Relaxed surfaces of NaHoTe2 (R-3m)

Miller indices refer to the conventional cell with roughly a = 4.4 Å, c = 22.2 Å. A slab's termination, or an adsorbate's site, needn't be the most stable one. Unless it was free, the lattice is the bulk crystal's, which may come from another functional.

A (10-14) slab (5 Ho, 5 Na and 10 Te atoms), relaxed in r2SCAN+rVV10:
20
Lattice="4.3698 0 0 0 8.976 0 0 0 27.9916" pbc="T T F"
Te 0 4.986 7.516
Na 2.185 2.643 7.727
Te 0 0.174 7.775
Ho 2.185 6.989 7.98
Na 0 4.714 10.75
Ho 0 0.275 10.853
Te 2.185 2.394 10.926
Te 2.185 7.071 10.912
Te 0 0.221 13.931
Ho 2.185 2.361 13.996
Na 2.185 6.849 13.996
Te 0 4.501 14.061
Te 2.185 2.327 17.066
Ho 0 4.447 17.139
Te 2.185 6.626 17.08
Na 0 0.007 17.242
Ho 2.185 6.709 20.012
Te 0 4.547 20.216
Na 2.185 2.078 20.265
Te 0 8.712 20.475

A (10-17) slab (12 Ho, 12 Na and 24 Te atoms), relaxed in r2SCAN+rVV10:
48
Lattice="8.7396 0 0 -2.1849 11.5361 0 0 0 29.9516" pbc="T T F"
Na 6.552 11.101 7.882
Te 0.021 9.135 8.364
Te 4.349 9.132 8.365
Ho 2.181 7.149 9.162
Ho 6.559 7.161 9.181
Te 0 5.086 9.253
Te 4.37 5.106 9.255
Na 2.219 3.029 10.153
Na 6.521 3.031 10.163
Te 0 0.708 10.736
Te 4.37 0.688 10.744
Ho 0.022 10.161 11.259
Ho 4.348 10.159 11.257
Te 2.184 8.067 11.947
Te 6.556 8.089 11.958
Na -0.009 5.754 12.457
Na 4.378 5.759 12.459
Te 2.183 3.572 13.259
Te 6.557 3.573 13.266
Ho -0.003 1.483 13.747
Ho 4.373 1.469 13.716
Te -0.006 10.938 14.237
Te 4.376 10.935 14.239
Na 2.182 8.692 14.972
Na 6.558 8.689 14.979
Te 0.006 6.442 15.714
Te 4.364 6.445 15.713
Ho 2.188 4.362 16.204
Ho 6.552 4.375 16.236
Te 0.002 2.272 16.692
Te 4.368 2.271 16.685
Na 2.194 0.09 17.495
Na 6.546 0.085 17.492
Te 2.184 9.291 17.994
Te 6.556 9.314 18.005
Ho -0.022 7.22 18.693
Ho 4.392 7.222 18.695
Te 2.185 5.137 19.216
Te 6.554 5.156 19.208
Na -0.034 2.815 19.799
Na 4.404 2.813 19.789
Te 6.555 0.738 20.697
Te 2.184 0.759 20.698
Ho 2.181 10.219 20.771
Ho 6.559 10.232 20.789
Te -0.021 8.245 21.588
Te 4.391 8.248 21.586
Na 2.187 6.279 22.07

A (0001) slab (4 Ho, 4 Na and 8 Te atoms), relaxed in r2SCAN+rVV10:
16
Lattice="4.3698 0 0 0 7.5687 0 0 0 30.187" pbc="T T F"
Na 0 0.028 8.172
Te 0 2.578 9.636
Te 2.185 6.256 9.641
Ho 2.185 1.289 11.355
Ho 0 5.022 11.411
Te 0 0 13.102
Te 2.185 3.786 13.138
Na 0 2.491 15.107
Na 2.185 6.339 15.08
Te 0 5.045 17.049
Te 2.185 1.262 17.085
Ho 2.185 3.808 18.776
Ho 0 7.541 18.832
Te 0 2.575 20.546
Te 2.185 6.253 20.551
Na 2.185 1.234 22.016

A (1 0 -1 10) slab (7 Ho, 7 Na and 14 Te atoms), relaxed in r2SCAN+rVV10:
28
Lattice="4.3698 0 0 0 14.6368 0 0 0 28.5727" pbc="T T F"
Te 0 2.576 7.726
Ho 2.185 0.78 8.798
Na 0 7.875 8.795
Te 0 13.353 9.247
Te 2.185 5.979 9.503
Ho 0 3.988 10.342
Na 2.185 11.586 10.541
Te 2.185 2.121 11.434
Te 0 9.33 11.463
Ho 2.185 7.278 12.301
Na 0 14.573 12.276
Te 0 5.357 13.162
Te 2.185 12.565 13.509
Na 2.185 3.262 14.286
Ho 0 10.58 14.286
Te 2.185 8.595 15.064
Te 0 1.166 15.411
Na 0 6.587 16.296
Ho 2.185 13.882 16.272
Te 2.185 4.402 17.139
Te 0 11.83 17.11
Na 2.185 9.574 18.032
Ho 0 2.535 18.231
Te 2.185 0.544 19.07
Te 0 7.807 19.326
Ho 2.185 5.743 19.775
Na 0 13.285 19.778
Te 0 3.947 20.847
